Relaxed structures: AgAlGeSe4

In AgAlGeSe4, one Se atom in 20 was replaced by Cl, As or Br. All runs used one cell of 35 atoms, in which the atoms and the lattice relaxed.

AgAlGeSe4 (I-4), relaxed in HSE06:
{"group": "I-4", "cell": {"a": 5.88, "c": 10.401}, "sites": [["Ag", "2a", 0, 0, 0], ["Al", "2c", 0, 0.5, 0.25], ["Ge", "2b", 0, 0, 0.5], ["Se", "8g", 0.2263, 0.7698, 0.6373]]}

Cl substituting for Se in AgAlGeSe4 (I-4), 1 in 20, spin-polarized, relaxed in HSE06:
35
Lattice="-2.9083 -8.837 -5.1666 2.8914 8.9563 -5.3509 8.7722 -2.933 -5.2127" pbc="T T T"
Al 5.798 -2.826 -13.131
Se 7.435 -4.118 -11.976
Se 7.41 1.734 -11.991
Se 4.204 -1.511 -11.903
Ge 8.817 -2.677 -10.613
Ag 5.847 0.106 -10.557
Ag 5.946 -5.718 -10.456
Ge 8.756 3.023 -10.516
Ge 2.941 -2.877 -10.42
Se 4.273 1.757 -9.16
Se 1.567 -1.49 -9.053
Se 7.386 -1.487 -9.077
Se 7.376 4.358 -9.113
Se 4.218 -10.171 -9.013
Se 4.297 -4.198 -8.969
Se 10.071 1.693 -9.047
Al 2.875 0.214 -7.951
Al 8.707 0.096 -7.864
Al 2.936 -5.823 -7.813
Se 1.276 1.671 -6.914
Se -1.362 -7.194 -6.661
Se 1.305 -4.478 -6.652
Se 4.402 -1.166 -6.678
Se 7.254 -4.631 -6.587
Se 7.162 1.456 -6.62
Se 4.556 4.477 -6.591
Ag 3.138 -3.048 -5.387
Ag -2.874 -8.821 -5.176
Ge 0.003 -5.875 -5.223
Ge 5.814 0.082 -5.23
Ag 2.858 2.941 -5.211
Se -1.348 -4.532 -3.812
Se 4.472 1.382 -3.768
Cl 1.277 -1.767 -3.573
Al 0.071 -3.164 -2.436

Cl substituting for Se in AgAlGeSe4 (I-4), 1 in 20, spin-polarized, relaxed in PBEsol:
35
Lattice="-2.8371 -8.5788 -5.1957 2.8276 8.6796 -5.3596 8.5112 -2.8327 -5.2411" pbc="T T T"
Al 5.653 -2.736 -13.169
Se 7.221 1.596 -12.052
Se 7.261 -4.091 -12.03
Se 4.07 -1.362 -11.975
Ag 0.018 0.107 -10.558
Ag 5.715 0.073 -10.563
Ge 8.503 2.941 -10.552
Ag 5.746 -5.559 -10.525
Ge 2.862 -2.779 -10.476
Se 4.262 1.729 -9.154
Se 1.437 -1.482 -9.055
Se 7.111 -1.513 -9.064
Se 9.876 1.672 -9.067
Se 7.094 4.212 -9.1
Se 4.186 -9.82 -9.024
Se 4.255 -4.05 -8.997
Al 2.79 0.216 -7.975
Al 2.828 -5.639 -7.856
Al 8.46 0.09 -7.902
Se 1.207 1.712 -6.957
Se -1.299 -7.083 -6.709
Se 6.985 -4.378 -6.66
Se 1.211 -4.245 -6.711
Se 4.303 -1.218 -6.731
Se 6.923 1.507 -6.695
Se 4.479 4.275 -6.668
Ag 3.022 -2.967 -5.395
Ge 0.106 0.207 -5.386
Ge 5.649 0.089 -5.257
Ag 2.792 2.867 -5.261
Ge 0.003 -5.709 -5.25
Se -1.426 -4.441 -3.818
Se 4.249 1.318 -3.767
Cl 1.272 -1.704 -3.622
Al 0.023 -3.076 -2.454

Cl substituting for Se in AgAlGeSe4 (I-4), 1 in 20, spin-polarized, relaxed in r2SCAN:
35
Lattice="-2.8982 -8.7792 -5.1676 2.8808 8.8993 -5.3543 8.7193 -2.9064 -5.2139" pbc="T T T"
Al 5.767 -2.799 -13.134
Se 7.398 -4.106 -11.982
Se 7.368 1.712 -11.999
Se 4.18 -1.472 -11.909
Ag 5.832 0.099 -10.55
Ag 5.907 -5.675 -10.468
Ge 8.704 3.015 -10.521
Ge 2.923 -2.853 -10.428
Se 4.272 1.751 -9.161
Se 1.537 -1.482 -9.051
Se 7.331 -1.494 -9.065
Se 10.029 1.692 -9.05
Se 7.316 4.335 -9.107
Se 4.207 -10.095 -9.013
Se 4.287 -4.166 -8.972
Al 2.855 0.22 -7.955
Al 8.656 0.1 -7.868
Al 2.91 -5.777 -7.816
Se 1.259 1.684 -6.921
Se -1.354 -7.17 -6.67
Se 1.286 -4.419 -6.655
Se 4.373 -1.172 -6.682
Se 7.198 -4.566 -6.598
Se 7.116 1.472 -6.631
Se 4.531 4.436 -6.603
Ag 3.102 -3.011 -5.37
Ge 0.059 0.244 -5.399
Ag -2.858 -8.766 -5.178
Ge 0.001 -5.837 -5.228
Ge 5.78 0.088 -5.234
Ag 2.843 2.918 -5.214
Se -1.364 -4.502 -3.815
Se 4.425 1.37 -3.762
Cl 1.294 -1.751 -3.57
Al 0.061 -3.138 -2.44

As substituting for Se in AgAlGeSe4 (I-4), 1 in 20, spin-polarized, relaxed in HSE06:
35
Lattice="-2.9268 -8.7825 -5.1717 2.9423 8.8322 -5.2611 8.8346 -2.9187 -5.2158" pbc="T T T"
Al 5.882 -2.861 -13.03
Se 7.491 -4.208 -11.868
Se 7.496 1.636 -11.88
Se 4.252 -1.53 -11.849
Ag 5.939 -5.794 -10.403
Ge 2.944 -2.9 -10.405
Ag 5.911 0.03 -10.441
Ge 8.838 2.971 -10.44
Se 4.297 -10.098 -8.964
Se 4.307 -4.218 -8.969
Se 1.592 -1.555 -8.988
Se 7.497 -1.573 -9.011
Se 10.187 1.641 -9.009
Se 4.311 1.651 -9.027
Se 7.467 4.29 -9.018
Al 2.956 -5.826 -7.791
Al 8.821 0.043 -7.835
Al 2.938 0.073 -7.832
Se 4.59 -1.281 -6.706
Se 1.309 1.415 -6.688
Se -1.33 -7.19 -6.628
Se 1.339 -4.471 -6.606
Se 7.212 -4.501 -6.614
Se 7.233 1.4 -6.637
Se 4.534 4.516 -6.637
Ag 3.079 -2.928 -5.283
Ag -2.919 -8.773 -5.169
Ge 0.011 -5.849 -5.18
Ge 0.048 0.016 -5.213
Ge 5.897 0.038 -5.223
Ag 2.922 2.929 -5.221
As 1.434 -1.462 -3.901
Se -1.364 -4.537 -3.76
Se 4.525 1.344 -3.786
Al -0.006 -2.937 -2.552

As substituting for Se in AgAlGeSe4 (I-4), 1 in 20, spin-polarized, relaxed in PBEsol:
35
Lattice="-2.8543 -8.5131 -5.1858 2.858 8.5706 -5.2848 8.5643 -2.8165 -5.2223" pbc="T T T"
Al 5.706 -2.757 -13.058
Se 7.288 -4.167 -11.922
Se 4.086 -1.374 -11.906
Se 7.286 1.521 -11.945
Ag 5.735 0.043 -10.466
Ge 8.576 2.901 -10.483
Ag 5.741 -5.619 -10.431
Ge 2.841 -2.803 -10.443
Se 4.249 -9.745 -8.955
Se 4.26 -4.042 -8.971
Se 7.169 -1.562 -9.015
Se 1.439 -1.532 -8.988
Se 4.26 1.643 -9.03
Se 9.962 1.626 -9.016
Se 7.158 4.147 -9.016
Al 8.541 0.042 -7.87
Al 2.825 0.092 -7.855
Al 2.851 -5.622 -7.81
Se -1.276 -7.075 -6.692
Se 6.959 -4.262 -6.671
Se 1.225 -4.227 -6.65
Se 4.451 -1.312 -6.728
Se 1.201 1.466 -6.734
Se 6.973 1.455 -6.69
Se 4.431 4.3 -6.701
Ag 2.947 -2.845 -5.289
Ag 2.834 2.834 -5.261
Ge -0.016 -5.676 -5.194
Ge 0.073 -0.021 -5.214
Ge 5.716 0.051 -5.227
As 1.552 -1.295 -3.804
Se 4.293 1.29 -3.761
Se -1.419 -4.419 -3.737
Al 0.027 -2.816 -2.607
Ag 0.008 -0.003 -0.004

As substituting for Se in AgAlGeSe4 (I-4), 1 in 20, spin-polarized, relaxed in r2SCAN:
35
Lattice="-2.9203 -8.7347 -5.1719 2.9289 8.7871 -5.2623 8.7842 -2.8962 -5.2098" pbc="T T T"
Al 5.846 -2.84 -13.025
Se 7.447 -4.202 -11.87
Se 7.453 1.62 -11.881
Se 4.226 -1.496 -11.845
Ag 5.898 -5.76 -10.401
Ge 2.921 -2.881 -10.407
Ag 5.886 0.032 -10.435
Ge 8.79 2.965 -10.441
Se 4.283 -10.036 -8.958
Se 4.295 -4.187 -8.964
Se 7.435 -1.57 -9.001
Se 1.559 -1.547 -8.983
Se 4.301 1.648 -9.024
Se 10.145 1.639 -9.005
Se 7.409 4.275 -9.015
Al 2.932 -5.786 -7.788
Al 8.768 0.045 -7.835
Al 2.913 0.08 -7.831
Se 4.554 -1.284 -6.696
Se 1.285 1.426 -6.693
Se -1.326 -7.171 -6.638
Se 7.167 -4.451 -6.619
Se 1.311 -4.422 -6.607
Se 7.186 1.414 -6.64
Se 4.514 4.48 -6.645
Ag 3.03 -2.904 -5.278
Ag -2.909 -8.73 -5.174
Ge -0.002 -5.82 -5.177
Ge 0.053 0 -5.21
Ge 5.863 0.045 -5.216
Ag 2.906 2.909 -5.229
As 1.462 -1.417 -3.867
Se -1.382 -4.514 -3.753
Se 4.481 1.341 -3.775
Al 0.001 -2.912 -2.569

Br substituting for Se in AgAlGeSe4 (I-4), 1 in 20, spin-polarized, relaxed in HSE06:
35
Lattice="-2.9099 -8.8407 -5.169 2.8902 8.9652 -5.3605 8.7992 -2.9418 -5.2149" pbc="T T T"
Al 5.808 -2.84 -13.148
Se 7.45 -4.129 -12.003
Se 7.424 1.728 -12.009
Se 4.243 -1.525 -11.885
Ge 8.824 -2.678 -10.632
Ag 5.966 -5.713 -10.466
Ag 0.017 0.141 -10.528
Ag 5.873 0.122 -10.549
Ge 8.765 3.014 -10.522
Ge 2.954 -2.883 -10.42
Se 4.275 1.765 -9.173
Se 1.577 -1.489 -9.064
Se 7.395 -1.486 -9.081
Se 10.085 1.68 -9.06
Se 7.38 4.355 -9.133
Se 4.222 -10.189 -9.024
Se 4.304 -4.214 -8.972
Al 2.88 0.218 -7.96
Al 8.721 0.089 -7.868
Al 2.943 -5.842 -7.819
Se 1.278 1.676 -6.935
Se -1.371 -7.19 -6.657
Se 1.312 -4.492 -6.667
Se 4.419 -1.166 -6.704
Se 7.276 -4.65 -6.573
Se 7.184 1.452 -6.617
Se 4.563 4.473 -6.589
Ag 3.157 -3.06 -5.412
Ge 0.007 -5.876 -5.228
Ge 5.826 0.073 -5.241
Ag 2.854 2.93 -5.215
Se -1.344 -4.52 -3.824
Se 4.48 1.371 -3.778
Br 1.375 -1.651 -3.582
Al 0.056 -3.189 -2.402

Br substituting for Se in AgAlGeSe4 (I-4), 1 in 20, spin-polarized, relaxed in PBEsol:
35
Lattice="-2.8379 -8.5815 -5.2024 2.8247 8.6842 -5.3675 8.541 -2.8445 -5.2448" pbc="T T T"
Al 5.663 -2.759 -13.193
Se 7.275 -4.11 -12.065
Se 7.237 1.584 -12.072
Se 4.112 -1.381 -11.962
Ag 0.016 0.109 -10.563
Ag 5.739 0.086 -10.558
Ge 8.513 2.923 -10.56
Ag 5.766 -5.557 -10.539
Ge 2.876 -2.789 -10.479
Se 4.261 1.734 -9.167
Se 1.446 -1.484 -9.07
Se 7.116 -1.515 -9.064
Se 9.892 1.65 -9.082
Se 7.098 4.199 -9.121
Se 4.193 -9.839 -9.039
Se 4.263 -4.068 -9.003
Al 2.797 0.214 -7.986
Al 2.838 -5.661 -7.865
Al 8.476 0.078 -7.904
Se 1.212 1.709 -6.979
Se 4.326 -1.222 -6.759
Se -1.307 -7.077 -6.706
Se 1.221 -4.261 -6.731
Se 6.945 1.5 -6.694
Se 4.486 4.268 -6.667
Se 7.01 -4.398 -6.648
Ag 3.049 -2.988 -5.43
Ge 0.067 0.22 -5.409
Ge 0.006 -5.706 -5.255
Ge 5.662 0.077 -5.268
Ag 2.789 2.854 -5.267
Se -1.42 -4.422 -3.832
Se 4.259 1.304 -3.778
Br 1.381 -1.579 -3.619
Al 0.009 -3.098 -2.42

Br substituting for Se in AgAlGeSe4 (I-4), 1 in 20, spin-polarized, relaxed in r2SCAN:
35
Lattice="-2.8983 -8.7871 -5.1708 2.8779 8.9112 -5.3626 8.7487 -2.9193 -5.2161" pbc="T T T"
Al 5.779 -2.818 -13.15
Se 7.413 -4.12 -12.008
Se 7.382 1.705 -12.016
Se 4.224 -1.49 -11.887
Ge 8.784 -2.664 -10.631
Ag 5.928 -5.673 -10.478
Ag 0.022 0.138 -10.533
Ag 5.856 0.117 -10.539
Ge 8.714 3.002 -10.526
Ge 2.936 -2.863 -10.427
Se 4.271 1.76 -9.172
Se 1.547 -1.482 -9.062
Se 7.341 -1.494 -9.067
Se 10.045 1.675 -9.063
Se 7.322 4.329 -9.123
Se 4.214 -10.12 -9.025
Se 4.293 -4.188 -8.974
Al 2.86 0.224 -7.965
Al 8.672 0.089 -7.87
Al 2.917 -5.803 -7.822
Se 1.261 1.688 -6.942
Se -1.362 -7.166 -6.664
Se 1.295 -4.437 -6.673
Se 4.394 -1.17 -6.713
Se 7.221 -4.588 -6.582
Se 7.139 1.467 -6.627
Se 4.535 4.436 -6.598
Ag 3.146 -3.043 -5.418
Ge 0.005 -5.837 -5.231
Ge 5.793 0.077 -5.244
Ag 2.838 2.905 -5.217
Se -1.361 -4.489 -3.827
Se 4.433 1.356 -3.771
Br 1.391 -1.637 -3.584
Al 0.045 -3.161 -2.407
